Relaxed structures: R-3m Bi(01-12) on I4/mcm Ta2Ni(110)

2 cells of Bi(01-12) on 2 of Ta2Ni(110), with [01-1-1] along [001]; the film is strained by +0.8% and −3.6% in the plane and +0.6% along its normal. The learned potential PET-MAD placed the film on the substrate, for up to three pairs of terminations. DFT then relaxed up to 6 Å on each side of the interface, with the rest of the substrate held and the rest of the film rigid, and the same atoms of each slab alone.

The interface (Bi16Ni12Ta24), relaxed in r2SCAN+rVV10:
52
Lattice="4.8313 0 0 0 8.721 0 0 0 38.4" pbc="T T F"
Ta 2.413 2.184 7.453
Ta 4.829 6.545 7.453
Ni 1.205 0.002 7.91
Ni 3.621 0.003 7.909
Ni 1.205 4.363 7.909
Ni 3.621 4.362 7.91
Ta 4.829 2.182 8.787
Ta 2.414 6.543 8.787
Ta 2.414 0.795 10.118
Ta 2.411 3.567 10.12
Ta 4.829 5.156 10.118
Ta 4.827 7.928 10.12
Ta 0 2.181 11.497
Ta 2.416 6.542 11.497
Ni 1.208 0 12.267
Ni 3.623 0 12.267
Ni 1.208 4.36 12.267
Ni 3.623 4.36 12.267
Ta 2.416 2.18 13.061
Ta 0 6.541 13.061
Ta 4.83 0.797 14.434
Ta 4.83 3.562 14.433
Ta 2.413 5.16 14.432
Ta 2.413 7.919 14.433
Ta 2.41 2.179 15.817
Ta 4.827 6.539 15.909
Ni 1.196 4.39 16.6
Ni 3.626 4.389 16.599
Ni 1.196 8.688 16.601
Ni 3.626 8.689 16.599
Ta 4.824 2.178 17.409
Ta 2.412 6.538 17.657
Ta 2.409 0.813 18.602
Ta 2.408 3.544 18.603
Ta 4.825 5.129 18.82
Ta 4.825 7.946 18.82
Bi 4.808 2.172 20.348
Bi 2.365 4.491 21.249
Bi 2.367 8.57 21.241
Bi 4.786 6.532 21.442
Bi 0.171 2.243 24.657
Bi 0.158 6.602 24.74
Bi 2.943 0.085 24.842
Bi 2.938 4.402 24.861
Bi 0.556 2.235 27.922
Bi 0.556 6.596 27.922
Bi 2.668 0.056 28.022
Bi 2.668 4.417 28.022
Bi 0.29 2.243 30.976
Bi 0.29 6.603 30.976
Bi 3.059 0.063 31.132
Bi 3.059 4.424 31.132

The strained slab of R-3m Bi(01-12) alone (Bi16), relaxed in r2SCAN+rVV10:
16
Lattice="4.8313 0 0 0 8.721 0 0 0 23.04" pbc="T T F"
Bi 0.546 2.2 6.609
Bi 0.546 6.56 6.609
Bi 2.595 0.02 6.946
Bi 2.595 4.38 6.947
Bi 0.216 2.198 9.686
Bi 0.216 6.559 9.686
Bi 2.953 0.018 9.994
Bi 2.953 4.379 9.994
Bi 0.498 2.205 13.193
Bi 0.498 6.566 13.193
Bi 2.61 0.026 13.294
Bi 2.61 4.386 13.294
Bi 0.232 2.213 16.248
Bi 0.232 6.573 16.248
Bi 3.001 0.033 16.403
Bi 3.001 4.394 16.403

The interface (Bi16Ni12Ta24), relaxed in r2SCAN+rVV10:
52
Lattice="4.8313 0 0 0 8.721 0 0 0 38.4" pbc="T T F"
Ta 2.418 0.849 7.508
Ta 2.416 3.518 7.508
Ta 0.002 5.21 7.508
Ta 0 7.878 7.508
Ta 0.001 2.183 8.523
Ta 2.416 6.543 8.523
Ni 1.209 0.001 9.551
Ni 1.208 4.36 9.551
Ni 3.625 4.361 9.551
Ni 3.624 8.72 9.551
Ta 2.414 2.181 10.27
Ta 4.829 6.541 10.27
Ta 0.001 0.805 11.702
Ta 4.83 3.561 11.704
Ta 2.416 5.166 11.702
Ta 2.415 7.921 11.704
Ta 2.416 2.18 13.051
Ta 0 6.541 13.051
Ni 1.208 0 13.845
Ni 3.623 0 13.845
Ni 1.208 4.36 13.845
Ni 3.623 4.36 13.845
Ta 4.83 2.172 14.605
Ta 2.416 6.546 14.67
Ta 2.412 3.56 16.009
Ta 0 5.16 16.049
Ta 2.408 0.777 16.054
Ta 4.828 7.928 16.072
Ta 0.005 2.196 17.306
Ta 2.405 6.56 17.454
Ni 1.199 4.386 18.219
Ni 3.633 4.392 18.205
Ni 1.18 8.704 18.289
Ni 3.641 8.701 18.281
Ta 2.416 2.187 18.73
Ta 4.829 6.48 19.022
Bi 0.004 1.756 20.292
Bi 2.42 7.992 20.545
Bi 2.433 4.607 20.587
Bi 0.107 6.147 22.19
Bi 2.266 1.871 23.527
Bi 4.343 3.898 24.423
Bi 4.367 8.647 24.473
Bi 2.368 6.296 24.564
Bi 4.552 4.107 27.688
Bi 4.552 8.468 27.688
Bi 1.832 1.928 27.788
Bi 1.832 6.289 27.788
Bi 4.286 4.115 30.742
Bi 4.286 8.476 30.742
Bi 2.223 1.935 30.898
Bi 2.223 6.296 30.898

The interface (Bi16Ni12Ta24), relaxed in r2SCAN+rVV10:
52
Lattice="4.8313 0 0 0 8.721 0 0 0 38.4" pbc="T T F"
Ta 0.003 2.179 7.413
Ta 2.419 6.54 7.413
Ta 2.42 0.768 8.544
Ta 2.418 3.586 8.546
Ta 0.004 5.128 8.544
Ta 0.002 7.947 8.546
Ta 4.83 2.18 9.959
Ta 2.414 6.54 9.959
Ni 1.211 0 10.705
Ni 1.21 4.358 10.704
Ni 3.627 4.361 10.705
Ni 3.626 8.719 10.704
Ta 2.416 2.181 11.539
Ta 0.001 6.541 11.539
Ta 0 0.794 12.889
Ta 0 3.567 12.889
Ta 2.416 5.154 12.889
Ta 2.416 7.927 12.889
Ta 2.416 2.18 14.275
Ta 0 6.541 14.275
Ni 1.21 4.379 15.071
Ni 3.622 4.375 15.077
Ni 1.21 8.703 15.071
Ni 3.622 8.706 15.077
Ta 0.004 2.18 15.785
Ta 2.411 6.541 15.907
Ta 2.411 0.779 17.253
Ta 2.411 3.583 17.253
Ta 0.001 5.141 17.273
Ta 0.001 7.942 17.272
Ta 4.799 2.181 18.422
Ta 2.405 6.541 18.63
Ni 1.223 0.114 19.468
Ni 3.617 0.088 19.469
Ni 1.223 4.249 19.468
Ni 3.617 4.274 19.47
Bi 4.825 6.542 20.373
Bi 4.772 2.182 21.261
Bi 2.44 4.434 21.834
Bi 2.441 8.648 21.833
Bi 1.625 2.178 24.633
Bi 1.603 6.539 24.551
Bi 4.36 4.359 24.817
Bi 4.36 8.72 24.817
Bi 1.977 2.174 27.891
Bi 1.977 6.534 27.891
Bi 4.089 4.355 27.991
Bi 4.089 8.716 27.991
Bi 1.711 2.182 30.945
Bi 1.711 6.542 30.945
Bi 4.48 0.002 31.101
Bi 4.48 4.362 31.101
